LiCuInAlTe4 (I-4)

This crystal was built from Cu2InAlTe4 (I-4; itself a constructed crystal) by replacing 50% of the Cu by Li in an ordered pattern.

HSE06: hybrid DFT (our DFT code), gave the structure
r2SCAN: meta-GGA DFT (our DFT code), relaxed for itself
PET-MAD-S 1.6+D3(BJ): machine-learned potential, relaxed for itself

Computing times, on virtual CPUs of a shared AMD EPYC server
Method | k-points | One run
HSE06 (our DFT code) | 4×4×4 | 86 s on 2 CPUs
r2SCAN (our DFT code) | 6×6×6 | 93 s on 1 CPU
MS2 (GPAW) | 6×6×6 | not given
HSE12 (our DFT code) | 3×3×3 | 67 s on 1 CPU
PET-MAD-S 1.6+D3(BJ) | n/a | 1.1 s on 1 CPU
One run is the wall time to compute the 8-atom cell from scratch, at fixed geometry with those k-points, plus any analysis of its bands, orbitals and charges, which differs between methods. Semilocal runs correct the energies, forces and stresses of HSE06 (our DFT code) and HSE12 (our DFT code) for a coarse k-mesh, and a single run's time leaves them out.

Spin-orbit coupling is left out of the properties listed below, though the crystal holds Te.

The crystal is tetragonal (I-4). Its primitive cell in POSCAR format:
LiCuInAlTe4
1.0
-3.1101 3.1101 6.2273
3.1101 -3.1101 6.2273
3.1101 3.1101 -6.2273
Al Li Cu In Te
1 1 1 1 4
Direct
0.75 0.25 0.5
0 0 0
0.25 0.75 0.5
0.5 0.5 0
0.89 0.3774 0.0002
0.6226 0.6229 0.5126
0.3771 0.8897 0.9998
0.1103 0.11 0.4874

Property | Method and value
Band gap (eV) | HSE06 gives 2.15, r2SCAN gives 1.53
Formation energy (eV/atom) | HSE06 gives −0.635, r2SCAN gives −0.597, PET-MAD-S 1.6+D3(BJ) gives −0.585
Volume per atom (Å³) | HSE06 gives 30.12, r2SCAN gives 30.04, PET-MAD-S 1.6+D3(BJ) gives 29.27
Bulk modulus (GPa) | PET-MAD-S 1.6+D3(BJ) gives 40
Harmonic-mean hole mass (m_e) | r2SCAN gives 0.47
Shear modulus (GPa) | PET-MAD-S 1.6+D3(BJ) gives 16

In HSE06 the gap is direct.

At 0 K, HSE06 finds no imaginary vibration at the zone centre. Its HSE06 energy of mixing from Cu2InAlTe4 and Li2InAlTe4 in the I-4 structure is +8 meV/atom.